Relaxed point defects in Cd3In3As2PSe3 (Cm)

Each is one defect in a periodic cell, named by the atoms that it adds and removes. Nearby atoms may have rearranged, and its site needn't be the most stable one. Unless it was free, the lattice is the bulk crystal's, which may come from another functional.

Cd in place of one Se atom (As8Cd13In12P4Se11, charge -2), relaxed in r2SCAN:
48
Lattice="-6.1899 -6.4346 7.0695 -6.1899 6.4346 7.0695 -8.6672 -6.4346 -7.0711" pbc="T T T"
Se -9.608 -4.368 -3.662
Cd -10.991 -6.433 -2.659
Cd -6.88 -4.201 -2.507
P -11.15 -6.43 -0.105
As -11.163 -2.135 -0.133
As -3.72 -2.156 0.003
As -7.471 -4.2 0.074
P -7.472 -0.004 0.091
In -12.624 0.006 0.559
In -12.338 -8.541 0.737
In -8.725 -6.435 0.698
In -12.342 -4.319 0.731
In -5.014 0.001 0.794
In -4.985 -4.286 0.916
In -8.753 -2.074 0.926
Cd -12.589 0.004 3.165
Se -12.318 -8.375 3.402
Se -8.695 -6.451 3.362
Se -12.32 -4.49 3.397
Se -15.739 -2.029 3.415
Se -16.12 -6.426 3.527
Se -4.885 0.002 3.456
Se -4.914 -4.182 3.552
Se -8.818 -1.961 3.593
Se -8.868 1.898 3.603
Cd -17.193 -8.767 4.349
Cd -17.16 -4.067 4.337
Cd -9.853 -8.629 4.426
Cd -9.852 -4.28 4.422
Cd -6.296 -2.059 4.444
Cd -6.34 2.039 4.445
Cd -13.677 -6.432 4.613
Cd -12.956 -2.229 4.628
Cd -10.561 -0.096 4.931
P -6.345 -6.425 6.772
As -17.355 -4.292 6.926
As -9.926 -4.271 7.069
As -6.208 -2.129 7.068
As -6.214 2.132 7.069
As -13.666 -2.248 7.172
P -9.943 -0.003 7.383
In -7.398 -4.365 7.834
In -7.379 4.378 7.844
In -14.954 -4.383 8.009
In -11.18 -2.144 8.017
In -7.461 -0.001 7.954
Se -11.136 -2.263 10.646
Cd -12.381 0.006 11.323

Cd in place of one Se atom (As8Cd13In12P4Se11, charge -4), relaxed in r2SCAN:
48
Lattice="-6.1899 -6.4346 7.0695 -6.1899 6.4346 7.0695 -8.6672 -6.4346 -7.0711" pbc="T T T"
P -8.649 -6.418 -7.047
Se -10.006 -4.309 -3.687
Cd -6.485 -3.671 -2.61
Cd -11.143 -6.435 -2.536
As -7.435 -4.292 -0.09
As -3.638 -2.14 -0.05
As -14.741 -8.582 0.014
P -11.129 -6.49 -0.015
As -14.849 -4.317 0.017
As -11.19 -2.154 0.016
P -7.424 -0.005 0.023
In -8.715 -6.384 0.798
In -12.319 -4.417 0.83
In -4.964 -4.27 0.79
In -8.64 -2.117 0.753
In -5.016 -0.069 0.838
In -12.383 0.076 0.814
In -11.827 -8.471 1.722
Cd -14.423 -8.511 2.952
Se -16.303 -6.45 3.342
Se -8.815 -2.135 3.438
Se -8.634 -6.449 3.502
Se -12.5 -4.49 3.481
Se -4.991 -4.272 3.46
Se -16.063 -2.123 3.483
Se -4.983 -0.055 3.495
Se -12.501 0.15 3.467
Se -8.672 2.151 3.496
Cd -10.273 -8.552 4.272
Cd -10.012 -4.348 4.393
Cd -13.492 -2.164 4.366
Cd -10.029 0.051 4.439
Cd -17.454 -8.619 4.451
Cd -17.336 -4.266 4.472
Cd -6.343 -2.173 4.477
Cd -6.222 2.108 4.468
Cd -12.728 -7.046 4.637
As -9.982 -4.312 7.029
As -13.674 -2.157 7.025
P -10.001 0.016 7.006
As -17.368 -4.183 7.065
In -7.567 -0.068 7.744
In -7.465 -4.285 7.783
In -11.189 -2.1 7.819
In -14.874 -4.384 7.864
In -7.374 4.334 7.9
Se -11.25 -2.141 10.5
Cd -12.386 0.027 11.614

Cd in place of one Se atom (As8Cd13In12P4Se11, charge +1, atomic moments summing to 0.5 μB), loosely relaxed in r2SCAN:
48
Lattice="-6.1899 -6.4346 7.0695 -6.1899 6.4346 7.0695 -8.6672 -6.4346 -7.0711" pbc="T T T"
Se -9.953 -4.299 -3.643
Cd -7.536 -4.071 -2.667
Cd -11.129 -6.451 -2.561
As -7.399 -4.333 -0.07
P -11.136 -6.402 -0.024
As -3.681 -2.151 -0.027
P -7.404 -0.03 0.003
As -11.189 -2.059 0.052
In -12.344 -8.506 0.741
In -12.36 -4.304 0.75
In -8.657 -2.123 0.724
In -8.726 -6.449 0.762
In -4.9 -4.323 0.774
In -4.982 -0.025 0.791
In -12.497 0.173 0.754
Se -12.316 -8.545 3.401
Se -8.644 -6.457 3.412
Se -12.354 -4.391 3.415
Se -4.929 -4.316 3.425
Se -8.625 -2.227 3.399
Se -15.987 -2.08 3.436
Se -4.927 -0.02 3.443
Se -16.068 -6.469 3.5
Se -8.753 1.992 3.491
Cd -12.305 -0.149 3.574
Cd -17.28 -4.256 4.342
Cd -9.838 -8.612 4.427
Cd -9.895 -4.339 4.436
Cd -6.142 -2.17 4.428
Cd -6.225 2.085 4.436
Cd -17.375 -8.57 4.492
Cd -13.596 -6.474 4.533
Cd -13.636 -2.458 4.643
Cd -9.624 -0.199 4.728
P -6.217 -6.42 7.004
As -9.915 -4.304 7.045
As -17.299 -4.228 6.965
As -6.181 -2.154 7.044
As -6.197 2.126 7.053
As -13.62 -2.207 7.205
P -9.872 -0.038 7.208
In -7.42 -4.337 7.823
In -7.369 4.338 7.838
In -14.862 -4.418 7.902
In -11.104 -2.148 7.923
In -7.424 -0.02 7.927
Se -11.172 -2.182 10.567
Cd -12.373 -0.003 11.528

Cd in place of one Se atom (As8Cd13In12P4Se11, charge +3, atomic moments summing to 0.5 μB), relaxed in r2SCAN:
48
Lattice="-6.1899 -6.4346 7.0695 -6.1899 6.4346 7.0695 -8.6672 -6.4346 -7.0711" pbc="T T T"
Se -9.902 -4.236 -3.653
Cd -11.134 -6.485 -2.526
Cd -7.547 -4.635 -2.432
P -11.114 -6.39 0.02
As -7.43 -4.263 0.09
As -11.149 -2.15 0.053
As -3.741 -2.145 0.065
P -7.422 -0.004 0.099
In -12.279 -8.545 0.532
In -8.687 -6.465 0.808
In -4.916 -4.361 0.809
In -12.398 -4.332 0.79
In -8.673 -2.082 0.85
In -12.472 -0.02 0.793
In -4.979 0.034 0.809
Cd -14.283 -8.587 2.745
Se -16.076 -6.506 3.432
Se -12.351 -4.322 3.437
Se -12.33 -0.013 3.437
Se -8.667 -6.412 3.45
Se -4.912 -4.35 3.469
Se -16.043 -2.118 3.488
Se -8.635 -2.125 3.5
Se -4.896 0.028 3.468
Se -8.69 2.089 3.463
Cd -6.116 -2.156 4.304
Cd -9.883 -4.275 4.446
Cd -6.192 2.135 4.425
Cd -17.456 -8.584 4.542
Cd -17.321 -4.219 4.461
Cd -13.552 -2.158 4.451
Cd -9.892 -0.026 4.549
Cd -9.445 -8.586 4.626
Cd -13.751 -6.092 4.715
As -9.944 -4.262 7.048
As -6.231 -2.145 7.032
As -6.199 2.194 7.04
As -17.304 -4.35 7.08
As -13.597 -2.146 7.057
P -9.928 -0.012 7.078
P -6.201 6.401 7.065
In -7.463 -4.41 7.764
In -7.512 0.086 7.771
In -14.806 -4.298 7.898
In -11.124 -2.089 7.905
In -7.43 4.34 7.917
Se -11.185 -2.126 10.537
Cd -12.384 0.003 11.593

Cd in place of one Se atom (As8Cd13In12P4Se11, charge -3, atomic moments summing to 0.6 μB), relaxed in r2SCAN:
48
Lattice="-6.1899 -6.4346 7.0695 -6.1899 6.4346 7.0695 -8.6672 -6.4346 -7.0711" pbc="T T T"
Se -10.043 -4.349 -3.63
Cd -6.535 -3.805 -2.752
Cd -11.182 -6.488 -2.45
As -7.402 -4.276 -0.163
As -3.678 -2.145 -0.085
P -14.836 -12.85 0.016
As -14.843 -4.319 0.011
As -11.158 -2.156 -0.004
As -14.725 -8.579 0.101
P -11.156 -6.537 0.097
In -8.606 -2.111 0.722
In -8.699 -6.376 0.77
In -12.315 -4.391 0.828
In -4.957 -4.292 0.787
In -12.381 0.047 0.805
In -5.004 -0.049 0.824
In -11.869 -8.507 1.845
Cd -14.519 -8.509 3.013
Se -16.338 -6.411 3.395
Se -16.121 -2.117 3.442
Se -8.73 -2.13 3.414
Se -8.621 -6.44 3.465
Se -12.453 -4.357 3.47
Se -5 -4.254 3.46
Se -4.977 -0.059 3.489
Se -12.456 0.033 3.451
Se -8.66 2.137 3.466
Cd -10.261 -8.557 4.271
Cd -17.488 -8.62 4.442
Cd -9.951 -4.32 4.377
Cd -13.598 -2.157 4.408
Cd -9.977 0.026 4.435
Cd -12.75 -6.903 4.49
Cd -17.383 -4.21 4.529
Cd -6.301 -2.155 4.54
Cd -6.217 2.102 4.459
P -13.577 -6.451 7.006
As -9.955 -4.309 7.018
As -13.668 -2.16 7.042
P -9.979 0.012 7.004
As -17.381 -4.162 7.143
In -14.855 -4.403 7.839
In -7.457 -4.302 7.833
In -11.171 -2.104 7.81
In -7.562 -0.047 7.792
In -7.388 4.334 7.838
Se -11.268 -2.138 10.487
Cd -12.384 0.036 11.606

Cd in place of one P atom (As8Cd13In12P3Se12, charge +1), relaxed in r2SCAN:
48
Lattice="-6.1899 -6.4346 7.0695 -6.1899 6.4346 7.0695 -8.6672 -6.4346 -7.0711" pbc="T T T"
Se -9.939 -4.284 -3.598
Cd -7.502 -4.221 -2.569
Cd -11.125 -6.439 -2.549
As -14.835 -8.392 0.011
P -11.121 -6.429 0.008
As -14.832 -4.479 0.009
As -3.69 -2.164 0.046
Cd -14.78 -0.007 0.002
As -7.453 -4.267 0.051
As -11.156 -2.197 0.057
P -7.422 0.006 0.062
In -8.721 -6.435 0.802
In -4.95 -4.301 0.845
In -4.965 -0.003 0.812
In -12.382 -8.453 0.876
In -12.378 -4.399 0.875
In -8.628 -2.082 0.868
In -11.996 0.033 1.051
Se -16.126 -2.14 3.437
Se -12.403 -8.545 3.514
Se -8.787 -6.441 3.488
Se -12.396 -4.32 3.516
Se -4.975 -4.254 3.539
Se -8.708 -2.092 3.514
Se -4.92 -0.011 3.451
Se -8.707 2.091 3.51
Se -16.11 -6.431 3.556
Se -12.433 0.007 3.601
Cd -17.323 -8.58 4.504
Cd -9.933 -8.647 4.517
Cd -17.32 -4.272 4.486
Cd -9.925 -4.231 4.519
Cd -13.695 -2.208 4.485
Cd -6.228 -2.069 4.484
Cd -6.229 2.047 4.482
Cd -13.625 -6.431 4.586
Cd -9.925 0 4.647
As -9.844 -4.295 7.117
As -17.324 -4.195 7.111
As -13.626 -2.158 7.108
P -9.962 -0.001 7.186
In -7.325 4.116 7.806
In -14.806 -4.333 7.933
In -7.289 -4.12 7.857
In -11.117 -2.154 7.898
In -7.561 0.001 7.989
Se -11.152 -2.217 10.59
Cd -12.446 -0.028 11.026

Cd in place of one P atom (As8Cd13In12P3Se12, charge +3), relaxed in r2SCAN:
48
Lattice="-6.1899 -6.4346 7.0695 -6.1899 6.4346 7.0695 -8.6672 -6.4346 -7.0711" pbc="T T T"
Cd -8.675 -6.436 -5.225
Se -9.883 -4.339 -3.55
Cd -7.339 -4.221 -2.551
Cd -11.259 -6.432 -2.48
As -3.783 -2.08 -0.065
P -11.158 -6.431 0.034
As -7.444 -4.273 0.037
As -11.142 -2.203 -0.009
P -7.446 0.002 0.024
In -8.731 -6.436 0.755
In -4.93 -4.305 0.76
In -8.639 -2.085 0.821
In -12.153 0.01 0.849
In -12.366 -8.503 0.857
In -12.363 -4.358 0.859
In -5.064 0.003 0.882
Se -16.027 -6.435 3.449
Se -8.688 -6.439 3.43
Se -4.885 -4.211 3.44
Se -12.372 -8.535 3.478
Se -12.371 -4.336 3.479
Se -16.063 -2.086 3.518
Se -8.712 -2.1 3.462
Se -12.353 0.004 3.523
Se -4.99 0.001 3.496
Se -8.715 2.095 3.461
Cd -9.878 -8.609 4.387
Cd -9.876 -4.268 4.384
Cd -6.261 -2.149 4.416
Cd -6.268 2.145 4.422
Cd -17.295 -8.498 4.47
Cd -17.29 -4.368 4.465
Cd -13.514 -2.21 4.519
Cd -13.583 -6.436 4.566
Cd -9.848 -0.005 4.623
As -9.965 -4.356 7.004
As -6.157 -2.1 7.026
As -6.155 2.097 7.03
As -17.326 -4.218 7.056
As -13.626 -2.159 7.106
P -9.908 0.002 7.14
In -11.11 -2.132 7.832
In -14.825 -4.344 7.89
In -7.484 -0.001 7.876
In -7.615 -3.986 7.963
In -7.631 3.967 7.968
Se -11.077 -2.229 10.51
Cd -12.327 -0.003 10.804

Cd in place of one P atom (As8Cd13In12P3Se12, charge +5), relaxed in r2SCAN:
48
Lattice="-6.1899 -6.4346 7.0695 -6.1899 6.4346 7.0695 -8.6672 -6.4346 -7.0711" pbc="T T T"
Cd -8.634 -6.433 -4.175
Se -9.935 -4.278 -3.565
Cd -11.416 -6.443 -2.48
Cd -7.26 -4.076 -2.516
As -3.832 -2.084 -0.092
P -11.2 -6.436 0.005
As -7.449 -4.336 0.022
As -11.092 -2.274 -0.038
P -7.446 -0.001 -0.001
In -4.948 -4.321 0.724
In -8.802 -6.437 0.759
In -8.577 -2.119 0.767
In -12.396 -8.495 0.864
In -12.394 -4.374 0.855
In -11.695 0.004 0.905
In -5.085 -0.001 0.88
Se -15.988 -6.428 3.373
Se -8.69 -6.442 3.405
Se -12.325 -4.394 3.447
Se -4.89 -4.211 3.397
Se -8.742 -2.112 3.401
Se -8.739 2.107 3.395
Se -12.328 -8.481 3.454
Se -16.114 -2.16 3.503
Se -12.311 0.004 3.468
Se -5.079 -0.003 3.476
Cd -9.836 -8.607 4.377
Cd -9.835 -4.277 4.374
Cd -6.305 -2.188 4.359
Cd -6.302 2.187 4.352
Cd -17.371 -8.328 4.486
Cd -17.381 -4.534 4.486
Cd -13.431 -2.355 4.543
Cd -13.589 -6.434 4.563
Cd -9.657 0.001 4.651
As -10.024 -4.351 6.976
As -17.281 -4.153 7.03
As -6.149 -2.123 6.969
As -6.149 2.129 6.963
As -13.635 -2.097 7.081
P -9.897 0.005 7.126
In -14.763 -4.315 7.827
In -11.136 -2.109 7.79
In -7.458 0.004 7.79
In -7.802 -3.735 8.02
In -7.799 3.741 8.019
Se -11.072 -2.226 10.462
Cd -12.332 -0.003 10.715

Cd in place of one P atom (As8Cd13In12P3Se12, charge -1), loosely relaxed in r2SCAN:
48
Lattice="-6.1899 -6.4346 7.0695 -6.1899 6.4346 7.0695 -8.6672 -6.4346 -7.0711" pbc="T T T"
Se -9.946 -4.224 -3.588
Cd -11.116 -6.434 -2.626
Cd -7.499 -4.194 -2.553
P -11.119 -6.439 -0.079
As -14.777 -8.389 -0.005
As -14.777 -4.472 -0.012
As -3.601 -2.141 0.024
As -7.444 -4.209 0.055
As -11.231 -2.022 0.145
P -7.4 -0.002 0.054
In -8.7 -6.435 0.657
In -12.285 -8.53 0.801
In -12.284 -4.349 0.796
In -4.912 -4.268 0.794
In -4.931 0.002 0.778
In -8.7 -2.056 0.856
In -12.677 -0.015 1.342
Se -8.885 -6.431 3.288
Se -4.959 -4.289 3.443
Se -4.93 0.006 3.426
Se -12.378 -8.553 3.478
Se -12.386 -4.321 3.474
Se -16.137 -2.215 3.489
Se -8.658 -2.113 3.518
Se -8.664 2.108 3.517
Se -16.09 -6.434 3.579
Se -12.333 -0.005 3.925
Cd -6.159 2.145 4.448
Cd -9.893 -8.593 4.489
Cd -9.908 -4.272 4.49
Cd -13.688 -2.246 4.529
Cd -6.15 -2.134 4.457
Cd -17.382 -8.553 4.589
Cd -13.594 -6.44 4.574
Cd -17.386 -4.322 4.596
Cd -9.768 -0.005 4.691
As -9.8 -4.284 7.095
As -13.639 -2.231 7.135
As -17.431 -4.425 7.219
P -9.899 0.002 7.214
In -7.212 -4.139 7.836
In -14.898 -4.387 7.924
In -11.106 -2.158 7.874
In -7.203 4.145 7.852
In -7.498 0.006 8.014
Se -11.154 -2.129 10.521
Cd -12.622 0.015 11.245
Cd -12.409 0.003 13.887

Cd in place of one P atom (As8Cd13In12P3Se12, charge -3), loosely relaxed in r2SCAN:
48
Lattice="-6.1899 -6.4346 7.0695 -6.1899 6.4346 7.0695 -8.6672 -6.4346 -7.0711" pbc="T T T"
Cd -8.802 -6.416 -4.901
Se -9.904 -4.339 -3.482
Cd -7.41 -4.314 -2.502
Cd -11.165 -6.438 -2.384
As -3.687 -2.167 -0.02
P -7.437 0 0.036
P -11.219 -6.434 0.141
As -7.402 -4.318 0.102
As -11.121 -2.102 0.085
In -12.852 0.001 0.176
In -4.968 -0.004 0.699
In -12.434 -8.596 0.762
In -12.432 -4.271 0.756
In -4.876 -4.329 0.823
In -8.632 -2.115 0.84
In -8.772 -6.436 0.864
Se -4.912 -0.005 3.413
Se -12.453 -8.573 3.463
Se -16.115 -6.43 3.469
Se -8.637 -6.437 3.479
Se -12.454 -4.293 3.459
Se -4.917 -4.305 3.463
Se -8.657 -2.132 3.505
Se -12.366 0.004 3.474
Se -8.656 2.129 3.504
Se -16.092 -2.091 3.571
Cd -9.971 -8.559 4.439
Cd -9.977 -4.315 4.44
Cd -17.309 -8.595 4.545
Cd -13.658 -6.432 4.546
Cd -17.311 -4.26 4.545
Cd -6.122 -2.117 4.496
Cd -6.122 2.109 4.492
Cd -13.601 -2.114 4.56
Cd -9.917 0 4.568
In -7.2 -4.849 7.015
In -7.193 4.843 7.037
As -9.884 -4.27 7.051
As -6.275 -2.276 7.103
P -9.858 0 7.115
As -6.273 2.27 7.097
As -17.313 -4.33 7.153
As -13.595 -2.117 7.164
In -7.375 -0.001 7.83
In -14.823 -4.32 7.907
In -11.071 -2.106 7.888
Se -11.106 -2.137 10.53
Cd -12.243 -0.007 11.874

Cd in place of one P atom (As8Cd13In12P3Se12, charge -2, atomic moments summing to 0.6 μB), loosely relaxed in r2SCAN:
48
Lattice="-6.1899 -6.4346 7.0695 -6.1899 6.4346 7.0695 -8.6672 -6.4346 -7.0711" pbc="T T T"
Cd -9.104 -6.432 -4.94
Se -9.938 -4.314 -3.469
Cd -7.461 -4.262 -2.506
Cd -11.201 -6.436 -2.38
As -3.586 -2.137 -0.019
P -7.415 0.001 0.032
P -11.172 -6.433 0.13
As -7.387 -4.267 0.092
As -11.164 -2.099 0.067
In -4.926 0 0.675
In -12.416 -8.555 0.774
In -8.71 -6.432 0.801
In -12.415 -4.31 0.771
In -4.839 -4.288 0.802
In -8.647 -2.086 0.843
In -12.666 0.003 0.812
Se -8.747 -6.437 3.42
Se -4.901 -0.005 3.378
Se -12.451 -8.573 3.461
Se -16.099 -6.433 3.472
Se -12.452 -4.292 3.459
Se -4.961 -4.325 3.453
Se -8.656 -2.128 3.497
Se -8.657 2.122 3.495
Se -16.127 -2.121 3.599
Se -12.358 0.004 3.595
Cd -9.981 -8.59 4.449
Cd -17.37 -8.54 4.52
Cd -13.639 -6.431 4.549
Cd -17.373 -4.327 4.521
Cd -9.984 -4.286 4.45
Cd -6.115 -2.095 4.47
Cd -6.118 2.086 4.465
Cd -13.651 -2.165 4.562
Cd -9.862 -0.004 4.589
In -7.04 -4.786 6.908
In -7.04 4.783 6.914
As -17.354 -4.33 7.138
As -9.776 -4.298 7.053
As -6.239 -2.211 7.081
P -9.87 0 7.128
As -6.238 2.208 7.074
As -13.577 -2.163 7.16
In -7.411 0 7.845
In -14.835 -4.345 7.91
In -11.03 -2.146 7.872
Se -11.15 -2.116 10.523
Cd -12.463 -0.005 11.692

Cd in place of one As atom (As7Cd13In12P4Se12, charge +3), relaxed in r2SCAN:
48
Lattice="-6.1899 -6.4346 7.0695 -6.1899 6.4346 7.0695 -8.6672 -6.4346 -7.0711" pbc="T T T"
Se -9.9 -4.298 -3.596
Cd -7.407 -4.303 -2.678
Cd -11.07 -6.372 -2.465
As -7.49 -4.216 -0.056
P -14.849 -12.822 0.002
As -14.861 -8.581 0.022
As -11.162 -2.148 -0.007
P -7.473 -0.051 -0.014
P -11.142 -6.414 0.058
In -12.367 -8.52 0.788
In -8.702 -6.4 0.784
In -12.354 -4.322 0.824
In -12.41 -0.01 0.816
In -8.711 -2.087 0.881
In -5.175 0.337 0.867
Cd -3.719 -2.142 1.761
Se -12.391 -8.553 3.468
Se -16.069 -6.459 3.471
Se -8.596 -6.354 3.468
Se -12.439 -4.297 3.463
Se -4.912 -4.258 3.488
Se -16.107 -2.12 3.494
Se -8.713 -2.125 3.497
Se -12.407 -0.021 3.461
Se -4.911 -0.044 3.488
Se -8.621 2.028 3.468
Cd -9.834 -8.592 3.772
Cd -9.983 -4.282 4.406
Cd -6.152 2.216 4.444
Cd -17.299 -8.587 4.46
Cd -13.61 -6.421 4.507
Cd -17.238 -4.35 4.514
Cd -13.574 -2.147 4.52
Cd -6.286 -2.149 4.507
Cd -9.984 -0.019 4.529
As -9.863 -4.239 7.019
As -6.193 2.082 7.043
As -17.347 -4.29 7.104
As -13.643 -2.15 7.113
P -9.885 -0.042 7.067
In -14.844 -4.364 7.855
In -7.401 -4.317 7.921
In -11.146 -2.109 7.874
In -7.486 -0.029 7.919
In -11.333 1.778 7.944
In -7.133 4.324 7.905
Se -11.106 -2.118 10.52
Cd -12.337 -0.054 11.613

Cd in place of one As atom (As7Cd13In12P4Se12, charge +5), relaxed in r2SCAN:
48
Lattice="-6.1899 -6.4346 7.0695 -6.1899 6.4346 7.0695 -8.6672 -6.4346 -7.0711" pbc="T T T"
Se -9.861 -4.253 -3.626
Cd -7.367 -4.296 -2.704
Cd -10.988 -6.24 -2.442
As -7.537 -4.21 -0.094
P -14.809 -12.776 -0.014
P -11.151 -6.452 0.033
As -11.167 -2.142 -0.036
P -7.524 -0.038 -0.041
In -8.725 -6.406 0.735
In -12.433 -8.499 0.783
In -12.305 -4.336 0.77
In -12.359 0.025 0.76
In -15.377 -2.121 0.907
In -8.733 -2.081 0.874
In -5.345 0.579 0.921
Cd -3.683 -2.141 2.873
Se -12.387 -8.552 3.437
Se -16.018 -6.516 3.433
Se -8.587 -6.357 3.414
Se -12.462 -4.314 3.405
Se -12.42 -0.005 3.401
Se -8.61 2.026 3.412
Se -4.956 -4.324 3.454
Se -16.036 -2.125 3.462
Se -8.811 -2.13 3.468
Se -4.977 0.019 3.473
Cd -9.832 -8.596 3.657
Cd -10.018 -4.332 4.343
Cd -17.296 -8.586 4.453
Cd -13.566 -6.43 4.495
Cd -17.154 -4.501 4.541
Cd -6.457 -2.16 4.514
Cd -10.011 0.027 4.471
Cd -6.233 2.4 4.476
Cd -13.356 -2.147 4.563
As -9.851 -4.27 6.958
P -9.886 -0.036 7.006
As -6.158 2.021 7.025
As -17.373 -4.225 7.076
As -6.234 -2.15 7.067
As -13.638 -2.149 7.109
In -14.889 -4.347 7.804
In -11.125 -2.125 7.79
In -7.42 -4.317 7.922
In -7.521 -0.046 7.912
In -11.507 1.536 7.979
Se -11.067 -2.104 10.448
Cd -12.417 -0.209 11.641

Cd in place of one As atom (As7Cd13In12P4Se12, charge -1), relaxed in r2SCAN:
48
Lattice="-6.1899 -6.4346 7.0695 -6.1899 6.4346 7.0695 -8.6672 -6.4346 -7.0711" pbc="T T T"
Se -9.968 -4.343 -3.632
Cd -7.527 -4.384 -2.585
Cd -11.205 -6.475 -2.548
P -11.143 -6.473 0.024
As -7.502 -4.371 0.025
As -14.784 -4.248 0.023
As -11.12 -2.155 0.015
P -14.733 0.012 0.043
Cd -3.635 -2.148 0.077
In -5.03 0.102 0.452
In -12.449 -8.524 0.766
In -12.32 -4.367 0.811
In -8.611 -2.102 0.76
In -12.339 0.035 0.816
In -8.75 -6.494 0.882
Se -4.96 -4.323 3.318
Se -4.928 -0.015 3.286
Se -12.647 -8.565 3.43
Se -16.156 -6.413 3.434
Se -8.619 -2.126 3.409
Se -12.346 -4.328 3.483
Se -12.334 -0.002 3.485
Se -8.687 -6.519 3.569
Se -15.971 -2.127 3.642
Se -8.704 2.193 3.574
Cd -10.22 -8.585 4.351
Cd -17.39 -4.254 4.431
Cd -9.842 -4.255 4.433
Cd -6.101 -2.147 4.366
Cd -17.307 -8.593 4.465
Cd -9.857 -0.047 4.524
Cd -6.121 2.062 4.474
Cd -13.739 -6.35 4.554
Cd -13.492 -2.162 4.561
As -9.854 -4.19 7.039
As -6.238 -2.138 6.993
P -13.728 -6.345 7.094
As -17.329 -4.228 7.073
P -9.853 -0.116 7.057
As -13.556 -2.142 7.172
In -11.112 1.985 7.583
In -7.367 -4.368 7.84
In -7.44 0.053 7.831
In -14.874 -4.262 7.963
In -11.061 -2.106 7.969
In -7.346 4.394 8.034
Se -11.144 -2.14 10.603
Cd -12.319 0.042 11.635

Cd in place of one As atom (As7Cd13In12P4Se12, charge -3), loosely relaxed in r2SCAN:
48
Lattice="-6.1899 -6.4346 7.0695 -6.1899 6.4346 7.0695 -8.6672 -6.4346 -7.0711" pbc="T T T"
Se -9.969 -4.344 -3.599
Cd -7.49 -4.261 -2.613
Cd -11.135 -6.463 -2.384
Cd -3.568 -2.155 -2.206
In -4.822 -0.559 -0.052
As -7.372 -4.311 -0.004
In -4.659 -3.809 0.029
As -11.162 -2.159 0.01
As -14.927 -8.599 0.133
P -11.12 -6.46 0.144
As -14.852 -4.226 0.066
P -14.825 -0.026 0.059
In -8.623 -2.123 0.701
In -8.662 -6.42 0.844
In -12.371 -4.351 0.84
In -12.42 0.006 0.831
In -12.403 -8.544 0.889
Cd -3.813 -2.067 2.155
Se -16.164 -6.415 3.439
Se -8.642 -2.135 3.416
Se -12.342 -8.567 3.509
Se -8.638 -6.449 3.488
Se -12.377 -4.31 3.505
Se -4.951 -4.27 3.497
Se -16.115 -2.118 3.497
Se -12.367 0.003 3.494
Se -8.646 2.144 3.459
Se -4.923 -0.024 3.61
Cd -17.359 -8.59 4.446
Cd -13.706 -6.462 4.487
Cd -9.837 -4.261 4.512
Cd -13.629 -2.146 4.485
Cd -9.837 -0.026 4.531
Cd -6.177 2.156 4.524
Cd -17.349 -4.264 4.555
Cd -6.202 -2.165 4.607
P -13.626 -6.442 7.028
As -10.004 -4.427 7.118
As -13.578 -2.141 7.099
P -9.957 0.112 7.069
As -17.307 -4.269 7.16
In -7.846 4.374 7.265
In -7.489 -4.413 7.837
In -11.017 -2.089 7.818
In -7.531 0.063 7.803
In -14.774 -4.353 7.88
Se -11.171 -2.105 10.526
Cd -12.357 0.055 11.66

Cd in place of one As atom (As7Cd13In12P4Se12, charge -2, atomic moments summing to 0.5 μB), loosely relaxed in r2SCAN:
48
Lattice="-6.1899 -6.4346 7.0695 -6.1899 6.4346 7.0695 -8.6672 -6.4346 -7.0711" pbc="T T T"
Se -9.946 -4.327 -3.62
Cd -11.187 -6.46 -2.558
Cd -7.467 -4.318 -2.615
P -11.132 -6.496 0.002
As -7.501 -4.344 -0.009
As -11.15 -2.16 0.009
Cd -3.6 -2.148 -0.039
As -14.769 -4.267 0.064
P -14.721 0.022 0.079
In -12.477 -8.53 0.729
In -4.956 -4.301 0.695
In -5.082 -0.071 0.659
In -8.72 -6.484 0.804
In -12.302 -4.396 0.802
In -8.649 -2.11 0.754
In -12.325 0.054 0.809
Se -12.542 -8.558 3.383
Se -16.132 -6.42 3.442
Se -8.67 -2.123 3.424
Se -4.973 0.025 3.435
Se -8.644 -6.452 3.459
Se -4.998 -4.351 3.453
Se -12.334 -4.33 3.475
Se -12.324 0.011 3.478
Se -8.661 2.139 3.462
Se -15.989 -2.124 3.604
Cd -10.064 -8.579 4.336
Cd -17.375 -4.26 4.419
Cd -6.162 -2.147 4.398
Cd -17.331 -8.585 4.458
Cd -13.671 -6.402 4.524
Cd -9.839 -4.288 4.486
Cd -13.504 -2.158 4.517
Cd -6.176 2.136 4.523
Cd -9.852 0.001 4.561
As -6.293 -2.146 7.021
P -13.738 -6.38 7.059
As -9.925 -4.322 7.092
As -17.319 -4.215 7.05
As -13.525 -2.143 7.126
P -9.912 -0.005 7.097
In -7.422 -4.389 7.842
In -7.487 0.06 7.834
In -14.843 -4.276 7.882
In -11.006 -2.113 7.903
In -7.348 4.385 7.973
Se -11.15 -2.13 10.569
Cd -12.374 -0.013 11.681

Cd in place of one In atom (As8Cd13In11P4Se12, charge -1), relaxed in r2SCAN:
48
Lattice="-6.1899 -6.4346 7.0695 -6.1899 6.4346 7.0695 -8.6672 -6.4346 -7.0711" pbc="T T T"
Se -9.893 -4.318 -3.627
Cd -7.399 -4.314 -2.623
Cd -11.12 -6.434 -2.545
As -14.848 -8.593 -0.001
P -11.146 -6.435 0.006
As -14.848 -4.275 -0.001
As -7.424 -4.287 0.002
As -3.734 -2.157 -0.009
As -11.142 -2.122 -0.002
P -7.428 0.002 0.02
P -0.02 -0.003 -0.001
In -12.326 -8.561 0.776
In -8.719 -6.434 0.785
In -12.326 -4.308 0.773
In -4.933 -4.348 0.815
In -8.668 -2.106 0.787
Cd -12.471 -0.005 0.821
In -5.003 0.002 0.793
Se -8.67 -6.435 3.449
Se -16.089 -2.123 3.445
Se -12.394 -8.56 3.453
Se -16.083 -6.432 3.465
Se -12.394 -4.311 3.451
Se -4.946 -4.318 3.47
Se -8.663 -2.118 3.463
Se -12.351 -0.007 3.51
Se -4.934 0.001 3.459
Se -8.663 2.119 3.467
Cd -9.907 -8.59 4.435
Cd -9.908 -4.277 4.432
Cd -6.178 -2.152 4.448
Cd -6.176 2.156 4.449
Cd -17.294 -8.605 4.469
Cd -13.613 -6.435 4.536
Cd -17.306 -4.267 4.479
Cd -13.597 -2.131 4.451
Cd -9.913 0 4.55
As -17.336 -4.316 7.077
As -9.922 -4.276 7.057
As -13.615 -2.149 7.075
P -9.875 0.002 7.104
In -7.416 -4.363 7.843
In -7.419 4.36 7.849
In -14.859 -4.329 7.86
In -11.121 -2.085 7.881
In -7.441 0.001 7.879
Se -11.13 -2.119 10.536
Cd -12.392 -0.005 11.614
